Relaxed structures: Al0.75Ga0.25Sb/Al0.75Ga0.25P0.3125Sb0.6875 on InAs0.375P0.625(001)

Each layer is strained to the substrate's lattice, and an alloy is one quasirandom cell.

Bulk Al0.75Ga0.25Sb, strained in its (001) plane (12 Al, 4 Ga and 16 Sb atoms), relaxed in r2SCAN+rVV10:
32
Lattice="8.4287 0 0 0 8.4287 0 0 0 12.6683" pbc="T T T"
Al 4.218 0.002 0.792
Al 8.426 0.002 0.787
Ga 4.217 4.211 0.787
Al 8.426 4.212 0.784
Sb 2.109 0.002 2.376
Sb 6.32 0 2.38
Sb 2.115 4.213 2.366
Sb 6.313 4.214 2.37
Al 2.114 2.109 3.963
Al 6.315 2.109 3.964
Al 2.114 6.32 3.964
Al 6.314 6.319 3.964
Sb 0 2.109 5.539
Sb 8.427 6.32 5.543
Sb 4.215 2.107 5.563
Sb 4.216 6.322 5.567
Ga 4.218 0.003 7.133
Al 8.427 0.003 7.127
Ga 4.217 4.212 7.133
Al 8.427 4.211 7.126
Sb 2.116 0 8.703
Sb 6.313 0.006 8.713
Sb 2.114 4.215 8.699
Sb 6.315 4.208 8.709
Al 2.115 2.111 10.285
Ga 6.313 2.11 10.288
Al 2.115 6.319 10.288
Al 6.313 6.318 10.292
Sb 4.221 2.113 11.876
Sb 8.422 2.107 11.858
Sb 0 6.322 11.868
Sb 4.214 6.315 11.886

Bulk Al0.75Ga0.25P0.3125Sb0.6875, strained in its (001) plane (12 Al, 4 Ga, 5 P and 11 Sb atoms), relaxed in r2SCAN+rVV10:
32
Lattice="8.4287 0 0 0 8.4287 0 0 0 11.7899" pbc="T T T"
Al 8.288 4.077 0.757
Al 8.409 0.114 0.866
Al 4.398 4.228 0.902
Al 4.222 8.417 1.008
P 6.363 0.003 2.204
Sb 2.084 4.219 2.2
P 6.388 4.213 2.224
P 2.055 8.414 2.192
Al 6.34 2.096 3.44
Al 2.095 1.942 3.55
Ga 6.448 6.345 3.553
Ga 1.96 6.455 3.625
Sb 4.243 2.081 5.035
P 8.405 6.355 4.998
Sb 8.4 2.097 5.057
Sb 4.217 6.36 5.06
Al 8.423 4.393 6.416
Al 8.411 8.27 6.44
Ga 4.241 0.032 6.641
Al 4.208 4.193 6.603
Sb 2.053 0.008 8.099
Sb 6.388 0.01 8.101
Sb 2.038 4.201 8.103
Sb 6.379 4.215 8.108
Al 2.106 6.318 9.649
Ga 6.324 6.349 9.612
Al 6.5 2.086 9.728
Al 1.915 2.104 9.757
Sb 4.23 2.082 11.161
P 8.398 2.072 11.205
Sb 4.247 6.348 11.173
Sb 8.398 6.336 11.174

A superlattice of the two layers (37 Al, 11 Ga, 9 P and 39 Sb atoms), relaxed in r2SCAN:
96
Lattice="8.4287 0 0 0 8.4287 0 0 0 36.6874" pbc="T T T"
Al 0 4.4 0.617
Ga 4.21 4.238 0.746
Al 8.389 8.268 0.682
Al 4.261 8.415 0.826
Sb 2.077 4.26 2.282
Sb 6.349 4.26 2.28
Sb 2.075 8.391 2.301
Sb 6.366 8.389 2.383
Al 2.077 2.115 3.853
Al 6.355 2.136 3.879
Al 2.117 6.321 3.939
Al 6.315 6.296 3.964
Sb 0.008 2.117 5.499
Sb 4.21 2.116 5.451
Sb 0.006 6.314 5.53
Sb 4.212 6.317 5.549
Al -0.001 0.01 7.098
Ga 4.22 0.029 7.081
Al 0.003 4.206 7.108
Ga 4.216 4.189 7.091
Sb 2.122 0.007 8.675
Sb 6.31 0.012 8.687
Sb 2.12 4.209 8.674
Sb 6.312 4.203 8.687
Al 2.116 2.114 10.268
Ga 6.311 2.109 10.28
Al 2.12 6.315 10.265
Al 6.308 6.32 10.28
Sb 0.001 2.114 11.848
Sb 4.213 2.113 11.869
Sb 0.007 6.315 11.861
Sb 4.207 6.305 11.886
Al 0.023 0.009 13.444
Al 4.193 0.001 13.452
Ga 4.22 4.2 13.474
Al 8.426 4.206 13.468
Sb 6.321 0.013 14.992
Sb 2.109 0.013 15.081
Sb 2.115 4.198 15.066
Sb 6.315 4.201 15.069
Al 6.304 2.063 16.646
Al 6.319 6.363 16.595
Al 2.122 2.112 16.707
Al 2.11 6.313 16.658
Sb 4.246 6.355 18.217
Sb 8.398 6.35 18.207
Sb 4.243 2.074 18.312
Sb 8.398 2.073 18.252
Al 8.263 4.232 19.761
Al 4.393 4.262 19.803
Al 4.22 8.377 19.927
Al 8.416 8.403 19.883
Sb 2.095 4.243 21.161
P 6.348 4.252 21.199
P 2.078 8.366 21.179
P 6.342 8.39 21.183
Al 6.334 2.095 22.391
Al 2.092 1.938 22.493
Ga 6.415 6.343 22.578
Ga 1.99 6.437 22.651
Sb 4.236 2.082 24.006
Sb 8.399 2.095 24.019
P 8.404 6.349 24.002
Sb 4.218 6.355 24.116
Al 8.42 4.382 25.419
Al 8.41 8.275 25.439
Al 4.208 4.169 25.622
Ga 4.239 0.055 25.655
Sb 2.047 0.016 27.117
Sb 6.39 0.018 27.119
Sb 2.033 4.194 27.122
Sb 6.381 4.205 27.129
Ga 6.322 6.35 28.636
Al 2.106 6.319 28.67
Al 1.912 2.104 28.789
Al 6.5 2.085 28.765
Sb 4.227 2.084 30.204
P 8.399 2.073 30.242
Sb 4.244 6.347 30.213
Sb 8.4 6.339 30.208
Al 8.292 4.074 31.59
Al 8.412 0.119 31.704
Al 4.395 4.228 31.748
Al 4.222 8.42 31.848
P 2.055 8.425 33.049
P 6.368 0.014 33.052
Sb 2.075 4.212 33.059
P 6.396 4.206 33.065
Al 6.346 2.102 34.311
Al 2.097 1.942 34.435
Ga 6.468 6.344 34.395
Ga 1.947 6.457 34.48
Sb 4.255 2.082 35.93
Sb 4.23 6.354 35.87
P 8.402 6.366 35.884
Sb 8.399 2.09 35.956
